Relaxed surfaces of Fe5Ni7 (P4/mmm)

Miller indices refer to the conventional cell with roughly a = 3.5 Å, c = 10.6 Å. A slab's termination, or an adsorbate's site, needn't be the most stable one. Unless it was free, the lattice is the bulk crystal's, which may come from another functional.

A (113) slab with S added as an adsorbate (Fe20Ni28S, net moment 74.8 μB), relaxed in RPBE with the first 24 atoms held:
49
Lattice="5.0736 0 0 2.5368 13.2285 0 0 0 20.3878" pbc="T T F"
Fe 2.537 2.986 5.835
Fe 5.074 3 5.845
Fe 5.074 7.409 5.839
Ni 1.255 0.777 5.887
Ni 3.818 0.777 5.887
Ni 1.27 5.197 5.857
Ni 3.803 5.197 5.857
Fe 2.537 7.404 5.851
Ni 3.787 9.605 5.877
Ni 6.36 9.605 5.877
Ni 2.537 11.784 5.877
Fe 5.074 11.812 5.898
Fe 2.537 1.464 7.909
Fe 5.074 1.468 7.936
Ni 1.271 3.669 7.888
Ni 3.802 3.669 7.888
Fe 2.537 5.881 7.901
Fe 5.074 5.879 7.883
Ni 3.805 8.105 7.901
Ni 6.342 8.105 7.901
Fe 2.537 10.307 7.889
Ni 5.074 10.301 7.902
Ni 3.805 12.488 7.925
Ni 6.342 12.488 7.925
Fe 5.071 4.458 9.949
Fe 2.531 0.039 9.996
Fe 5.075 0.044 10.012
Ni 1.268 2.247 10.001
Ni 3.799 2.251 9.995
Fe 2.534 4.461 9.976
Ni 3.803 6.668 9.958
Ni 6.34 6.666 9.958
Fe 5.072 8.846 9.99
Ni 2.533 8.854 9.977
Ni 3.802 11.056 9.992
Ni 6.34 11.053 9.997
Ni 3.8 0.746 12.026
Fe 2.537 2.981 12.043
Fe 5.065 2.964 12.03
Ni 1.253 5.16 11.997
Ni 3.818 5.162 11.999
Fe 2.536 7.331 11.991
Ni 5.075 7.357 12.004
Ni 3.821 9.511 11.988
Ni 6.326 9.515 11.993
Ni 1.268 0.813 12.076
Fe 2.519 11.709 12.086
Fe 5.093 11.7 12.086
S 3.818 12.59 13.71

A (113) slab with S added as an adsorbate (Fe20Ni28S, net moment 74.7 μB), relaxed in RPBE with the first 24 atoms held:
49
Lattice="5.0736 0 0 2.5368 13.2285 0 0 0 20.3878" pbc="T T F"
Fe 2.537 2.986 5.835
Fe 5.074 3 5.845
Fe 5.074 7.409 5.839
Ni 1.255 0.777 5.887
Ni 3.818 0.777 5.887
Ni 1.27 5.197 5.857
Ni 3.803 5.197 5.857
Fe 2.537 7.404 5.851
Ni 3.787 9.605 5.877
Ni 6.36 9.605 5.877
Ni 2.537 11.784 5.877
Fe 5.074 11.812 5.898
Fe 2.537 1.464 7.909
Fe 5.074 1.468 7.936
Ni 1.271 3.669 7.888
Ni 3.802 3.669 7.888
Fe 2.537 5.881 7.901
Fe 5.074 5.879 7.883
Ni 3.805 8.105 7.901
Ni 6.342 8.105 7.901
Fe 2.537 10.307 7.889
Ni 5.074 10.301 7.902
Ni 3.805 12.488 7.925
Ni 6.342 12.488 7.925
Fe 5.066 4.455 9.947
Fe 2.532 0.041 9.986
Fe 5.07 0.044 10.003
Ni 1.265 2.256 9.997
Ni 3.796 2.257 9.997
Fe 2.529 4.46 9.977
Ni 3.793 6.669 9.966
Ni 6.325 6.67 9.959
Ni 2.535 8.845 9.99
Fe 5.074 8.847 9.997
Ni 3.805 11.037 9.988
Ni 6.341 11.045 9.984
Ni 1.266 0.732 12.027
Ni 3.796 0.733 12.028
Fe 5.066 2.905 12.047
Ni 1.238 5.115 11.99
Ni 3.804 5.11 12
Fe 2.495 7.289 12.035
Ni 5.088 7.324 12.046
Ni 6.316 9.571 12
Fe 2.527 11.774 12.043
Fe 5.068 11.77 12.03
Fe 2.527 2.926 12.057
Ni 3.792 9.598 12.055
S 3.811 8.096 13.648

A (113) slab with S added as an adsorbate (Fe20Ni28S, net moment 74.8 μB), relaxed in RPBE with the first 24 atoms held:
49
Lattice="5.0736 0 0 2.5368 13.2285 0 0 0 20.3878" pbc="T T F"
Fe 2.537 2.986 5.835
Fe 5.074 3 5.845
Fe 5.074 7.409 5.839
Ni 1.255 0.777 5.887
Ni 3.818 0.777 5.887
Ni 1.27 5.197 5.857
Ni 3.803 5.197 5.857
Fe 2.537 7.404 5.851
Ni 3.787 9.605 5.877
Ni 6.36 9.605 5.877
Ni 2.537 11.784 5.877
Fe 5.074 11.812 5.898
Fe 2.537 1.464 7.909
Fe 5.074 1.468 7.936
Ni 1.271 3.669 7.888
Ni 3.802 3.669 7.888
Fe 2.537 5.881 7.901
Fe 5.074 5.879 7.883
Ni 3.805 8.105 7.901
Ni 6.342 8.105 7.901
Fe 2.537 10.307 7.889
Ni 5.074 10.301 7.902
Ni 3.805 12.488 7.925
Ni 6.342 12.488 7.925
Fe 2.537 0.048 9.997
Fe 5.074 0.036 10.017
Ni 1.272 2.245 10.002
Ni 3.801 2.245 10.002
Fe 2.537 4.462 9.982
Fe 5.074 4.455 9.953
Ni 3.806 6.667 9.96
Ni 6.341 6.667 9.96
Fe 5.074 8.845 9.996
Ni 2.537 8.855 9.979
Ni 3.806 11.045 9.979
Ni 6.342 11.045 9.979
Fe 2.537 2.977 12.043
Fe 5.074 2.996 12.049
Ni 1.257 5.172 12.002
Ni 3.816 5.172 12.002
Fe 2.537 7.345 11.994
Ni 5.074 7.366 12.01
Ni 3.826 9.528 11.999
Ni 6.321 9.528 11.999
Fe 5.074 11.743 12.033
Ni 1.276 0.79 12.08
Ni 3.798 0.79 12.08
Fe 2.537 11.675 12.071
S 2.537 13.194 13.68
